Relaxed structures from a DFT study of gaseous RhOCl; name: chlorooxorhodium

They can include metastable forms and fragments. An ion may have rearranged or come apart. Learned potentials proposed many of the starting structures.

The neutral form of RhOCl (1 Cl, 1 O and 1 Rh atoms, triplet), relaxed in ωB97X-D3(BJ):
3
pbc="F F F"
Rh 0.305 0.437 -0.139
O 1.507 -0.352 0.669
Cl -1.812 -0.086 -0.53

The cation of RhOCl (1 Cl, 1 O and 1 Rh atoms, charge +1, doublet), relaxed in ωB97X-D3(BJ):
3
pbc="F F F"
Rh 0.27 0.463 0.004
O 1.437 -0.45 0.648
Cl -1.707 -0.013 -0.652

The anion of RhOCl (1 Cl, 1 O and 1 Rh atoms, charge -1, quartet), relaxed in ωB97X-D3(BJ):
3
pbc="F F F"
Rh 0.117 -0.177 0.026
O 1.071 -1.615 0.236
Cl -1.187 1.792 -0.262
